Relaxed crystal structures

Y7B3 (R-3m), relaxed in r2SCAN:
{"group": "R-3m", "cell": {"a": 3.747, "c": 65.931}, "sites": [["Y", "3a", 0, 0, 0], ["Y", "6c", 0, 0, 0.1447], ["Y", "6c", 0, 0, 0.2415], ["Y", "6c", 0, 0, 0.3813], ["B", "3b", 0, 0, 0.5], ["B", "6c", 0, 0, 0.07]]}

Y7B3 (P63mc), relaxed in r2SCAN:
{"group": "P6_3mc", "cell": {"a": 9.46, "c": 6.085}, "sites": [["Y", "2b", "1/3", "2/3", 0.06], ["Y", "6c", 0.1229, 0.8771, 0.255], ["Y", "6c", 0.5443, 0.4557, 0.1066], ["B", "6c", 0.811, 0.189, 0.3485]]}

Y7B3 (Cmcm), relaxed in r2SCAN:
{"group": "Cmcm", "cell": {"a": 3.71, "b": 75.558, "c": 3.405}, "sites": [["B", "4c", 0, 0.0064, 0.25], ["B", "4c", 0, 0.0314, 0.25], ["B", "4c", 0, 0.043, 0.75], ["Y", "4c", 0.5, 0.0191, 0.75], ["Y", "4c", 0.5, 0.0582, 0.25], ["Y", "4c", 0, 0.0951, 0.75], ["Y", "4c", 0.5, 0.1291, 0.25], ["Y", "4c", 0, 0.1637, 0.75], ["Y", "4c", 0.5, 0.1982, 0.25], ["Y", "4c", 0, 0.2327, 0.75]]}

Y7B3 (Pmma), relaxed in r2SCAN:
{"group": "Pmma", "cell": {"a": 5.786, "b": 3.758, "c": 88.905}, "sites": [["Y", "2e", 0.25, 0, 0.0093], ["Y", "2e", 0.75, 0, 0.028], ["Y", "2e", 0.25, 0, 0.0466], ["Y", "2e", 0.75, 0, 0.0654], ["Y", "2e", 0.25, 0, 0.0836], ["Y", "2e", 0.75, 0, 0.1032], ["Y", "2e", 0.25, 0, 0.1225], ["Y", "2f", 0.75, 0.5, 0.1367], ["Y", "2f", 0.25, 0.5, 0.1603], ["Y", "2e", 0.75, 0, 0.1717], ["Y", "2e", 0.25, 0, 0.1955], ["Y", "2f", 0.75, 0.5, 0.2067], ["Y", "2f", 0.25, 0.5, 0.2308], ["Y", "2e", 0.75, 0, 0.2418], ["Y", "2e", 0.25, 0, 0.266], ["Y", "2f", 0.75, 0.5, 0.277], ["Y", "2f", 0.25, 0.5, 0.3011], ["Y", "2e", 0.75, 0, 0.3121], ["Y", "2e", 0.25, 0, 0.3363], ["Y", "2f", 0.75, 0.5, 0.3473], ["Y", "2f", 0.25, 0.5, 0.3714], ["Y", "2e", 0.75, 0, 0.3825], ["Y", "2e", 0.25, 0, 0.4066], ["Y", "2f", 0.75, 0.5, 0.4176], ["Y", "2f", 0.25, 0.5, 0.4418], ["Y", "2e", 0.75, 0, 0.4528], ["Y", "2e", 0.25, 0, 0.4769], ["Y", "2f", 0.75, 0.5, 0.4879], ["B", "4j", 0.5824, 0.5, 0.0093], ["B", "4j", 0.0828, 0.5, 0.0279], ["B", "4j", 0.5835, 0.5, 0.0466], ["B", "4j", 0.0812, 0.5, 0.0651], ["B", "4j", 0.5817, 0.5, 0.084], ["B", "4j", 0.0961, 0.5, 0.1013]]}

Y7B3 (P3), relaxed in r2SCAN:
{"group": "P3", "cell": {"a": 6.539, "c": 52.415}, "sites": [["Y", "1a", 0, 0, 0], ["Y", "3d", 0.4903, 0, 0.0006], ["Y", "1a", 0, 0, 0.0735], ["Y", "3d", 0.5001, 0, 0.0734], ["Y", "1a", 0, 0, 0.1472], ["Y", "3d", 0.5002, -0.0001, 0.1471], ["Y", "1a", 0, 0, 0.2203], ["Y", "3d", 0.4942, 0.0003, 0.2203], ["Y", "1c", "2/3", "1/3", 0.2834], ["Y", "3d", 0.1988, 0.3312, 0.2816], ["Y", "3d", 0.3394, 0.0056, 0.3401], ["Y", "3d", 0.667, -0.0002, 0.3943], ["Y", "3d", 0.3332, -0.0001, 0.4486], ["Y", "3d", 0.6667, 0, 0.5036], ["Y", "3d", 0.3333, 0, 0.5574], ["Y", "3d", 0.6667, 0, 0.6115], ["Y", "3d", 0.3333, 0, 0.6667], ["Y", "3d", 0.6666, 0, 0.7208], ["Y", "3d", 0.3332, 0, 0.7746], ["Y", "3d", 0.6665, 0, 0.8298], ["Y", "3d", 0.3333, 0, 0.8841], ["Y", "3d", 0.6702, 0, 0.9377], ["B", "1b", "1/3", "2/3", 0.0359], ["B", "1c", "2/3", "1/3", 0.0359], ["B", "3d", 0.1675, 0.3327, 0.0359], ["B", "3d", 0.3327, 0.1674, 0.0359], ["B", "1b", "1/3", "2/3", 0.1102], ["B", "1c", "2/3", "1/3", 0.1102], ["B", "3d", 0.167, 0.3333, 0.1102], ["B", "3d", 0.3333, 0.1671, 0.1102], ["B", "1b", "1/3", "2/3", 0.1846], ["B", "1c", "2/3", "1/3", 0.1846], ["B", "3d", 0.1677, 0.3334, 0.1846], ["B", "3d", 0.3333, 0.1675, 0.1845]]}

Y7B3 (Pmmm), relaxed in r2SCAN:
{"group": "Pmmm", "cell": {"a": 3.735, "b": 3.438, "c": 148.515}, "sites": [["Y", "1a", 0, 0, 0], ["Y", "2r", 0, 0.5, 0.0193], ["Y", "2q", 0, 0, 0.0385], ["Y", "2r", 0, 0.5, 0.0578], ["Y", "2q", 0, 0, 0.0771], ["Y", "2r", 0, 0.5, 0.0964], ["Y", "2q", 0, 0, 0.1161], ["Y", "2t", 0.5, 0.5, 0.1347], ["Y", "2q", 0, 0, 0.1518], ["Y", "2t", 0.5, 0.5, 0.1692], ["Y", "2q", 0, 0, 0.1866], ["Y", "2t", 0.5, 0.5, 0.2039], ["Y", "2q", 0, 0, 0.2213], ["Y", "2t", 0.5, 0.5, 0.2387], ["Y", "2q", 0, 0, 0.2564], ["Y", "2t", 0.5, 0.5, 0.2736], ["Y", "2q", 0, 0, 0.2913], ["Y", "2t", 0.5, 0.5, 0.3086], ["Y", "2q", 0, 0, 0.326], ["Y", "2t", 0.5, 0.5, 0.3434], ["Y", "2q", 0, 0, 0.3608], ["Y", "2t", 0.5, 0.5, 0.3782], ["Y", "2q", 0, 0, 0.3955], ["Y", "2t", 0.5, 0.5, 0.4129], ["Y", "2q", 0, 0, 0.4303], ["Y", "2t", 0.5, 0.5, 0.4477], ["Y", "2q", 0, 0, 0.4652], ["Y", "2t", 0.5, 0.5, 0.4825], ["Y", "1c", 0, 0, 0.5], ["B", "2t", 0.5, 0.5, 0.0063], ["B", "2s", 0.5, 0, 0.013], ["B", "2s", 0.5, 0, 0.0256], ["B", "2t", 0.5, 0.5, 0.0322], ["B", "2t", 0.5, 0.5, 0.0448], ["B", "2s", 0.5, 0, 0.0515], ["B", "2s", 0.5, 0, 0.0641], ["B", "2t", 0.5, 0.5, 0.0708], ["B", "2t", 0.5, 0.5, 0.0834], ["B", "2s", 0.5, 0, 0.09], ["B", "2s", 0.5, 0, 0.1025], ["B", "2t", 0.5, 0.5, 0.1085]]}

Y7B3 (P21/m), relaxed in r2SCAN:
{"group": "P2_1/m", "cell": {"a": 8.729, "b": 3.59, "c": 31.246, "beta": 91.46}, "sites": [["Y", "2e", 0.0143, 0.25, 0.3152], ["Y", "2e", 0.0694, 0.25, 0.2005], ["Y", "2e", 0.131, 0.25, 0.0862], ["Y", "2e", 0.114, 0.25, 0.5915], ["Y", "2e", 0.1596, 0.25, 0.4776], ["Y", "2e", 0.2614, 0.25, 0.7537], ["Y", "2e", 0.4225, 0.25, 0.1718], ["Y", "2e", 0.4777, 0.25, 0.0556], ["Y", "2e", 0.5653, 0.25, 0.4538], ["Y", "2e", 0.6133, 0.25, 0.3395], ["Y", "2e", 0.6636, 0.25, 0.7273], ["Y", "2e", 0.7096, 0.25, 0.6148], ["Y", "2e", 0.772, 0.25, 0.1383], ["Y", "2e", 0.828, 0.25, 0.0243], ["B", "2e", -0.0081, 0.25, 0.8645], ["B", "2e", 0.1059, 0.25, 0.9106], ["B", "2e", 0.3011, 0.25, 0.919], ["B", "2e", 0.4531, 0.25, 0.8862], ["B", "2e", 0.6453, 0.25, 0.8879], ["B", "2e", 0.7976, 0.25, 0.8554]]}
